Relaxed surfaces of BiTiNbO6 (Pna21)

Miller indices refer to the conventional cell with roughly a = 11.0 Å, b = 5.4 Å, c = 7.5 Å. A slab's termination, or an adsorbate's site, needn't be the most stable one. Unless it was free, the lattice is the bulk crystal's, which may come from another functional.

A (010) slab (12 Bi, 12 Nb, 72 O and 12 Ti atoms), relaxed in r2SCAN+rVV10 with the first 46 atoms held:
108
Lattice="7.4857 0 0 0 11.0253 0 0 0 30.5624" pbc="T T F"
O 7.037 7.822 11.993
O 4.2 7.876 11.966
O 1.868 1.332 12.166
O 4.033 10.731 12.537
O 7.212 10.733 12.519
O 4.033 5.218 12.708
O 7.212 5.22 12.726
O 1.868 6.845 13.079
O 7.037 2.31 13.251
O 4.2 2.363 13.279
O 1.89 3.927 13.668
Nb 3.721 7.148 13.749
Bi 1.894 10.586 13.673
Ti 0.072 7.057 13.775
Ti 3.815 3.969 14.128
Bi 5.636 0.439 14.231
Nb 7.463 3.877 14.155
O 5.633 7.099 14.235
O 0.457 8.662 14.624
O 3.294 8.716 14.652
O 5.611 4.18 14.825
O 0.29 5.807 15.196
O 3.469 5.805 15.178
O 0.29 0.295 15.367
O 3.469 0.293 15.385
O 5.611 9.693 15.738
O 0.457 3.15 15.938
O 3.294 3.203 15.91
O 5.633 1.586 16.327
Bi 5.636 5.952 16.332
Nb 7.463 9.39 16.408
Ti 3.815 9.481 16.434
Ti 0.072 1.544 16.787
Nb 3.721 1.636 16.814
Bi 1.894 5.073 16.89
O 1.89 9.439 16.894
O 7.037 7.822 17.311
O 4.2 7.876 17.283
O 1.868 1.332 17.483
O 7.212 10.733 17.836
O 4.033 10.731 17.855
O 4.033 5.218 18.025
O 7.212 5.22 18.044
O 1.868 6.845 18.397
O 7.037 2.31 18.569
O 4.2 2.363 18.597
O 3.962 5.285 7.502
O 7.303 5.351 7.475
O 1.887 7.245 7.726
O 4.22 2.305 8.149
O 7.045 2.299 8.086
Ti 0.08 6.94 8.394
Nb 3.672 6.909 8.392
O 5.624 7.317 8.475
Nb 0.039 3.95 8.747
O 1.905 3.919 8.671
Bi 1.895 10.353 8.701
Bi 5.625 0.821 8.814
Ti 3.821 3.896 8.788
O 0.424 8.832 9.259
O 3.341 8.846 9.287
O 5.624 4.262 9.564
O 0.284 5.944 9.896
O 0.392 0.319 10.026
O 3.368 0.316 10.04
O 3.456 5.974 9.964
O 5.597 9.732 10.505
O 0.395 3.209 10.725
O 3.368 3.241 10.713
O 5.632 1.547 10.85
Bi 5.655 5.897 11.083
Ti 3.798 9.434 11.094
Nb 7.36 9.405 11.092
Ti 0.092 1.597 11.448
Nb 3.69 1.612 11.52
Bi 1.886 5.022 11.567
O 1.889 9.463 11.563
O 1.889 3.951 18.999
Nb 3.69 7.125 19.043
Bi 1.886 10.535 18.996
Ti 0.092 7.109 19.115
Bi 5.655 0.384 19.479
Ti 3.798 3.922 19.468
Nb 7.36 3.892 19.47
O 5.632 7.06 19.713
O 0.395 8.721 19.837
O 3.368 8.754 19.849
O 5.597 4.219 20.058
O 0.392 5.831 20.537
O 3.368 5.829 20.522
O 3.456 0.462 20.599
O 0.284 0.431 20.666
O 5.624 9.775 20.999
O 0.424 3.32 21.303
O 3.341 3.333 21.275
Bi 5.625 6.334 21.749
Ti 3.821 9.409 21.775
Nb 0.039 9.462 21.815
Bi 1.895 4.84 21.861
O 1.905 9.432 21.892
O 5.624 1.805 22.088
Ti 0.08 1.427 22.169
Nb 3.672 1.396 22.17
O 4.22 7.817 22.413
O 7.045 7.812 22.477
O 1.887 1.732 22.837
O 3.962 10.798 23.06
O 7.303 10.864 23.087
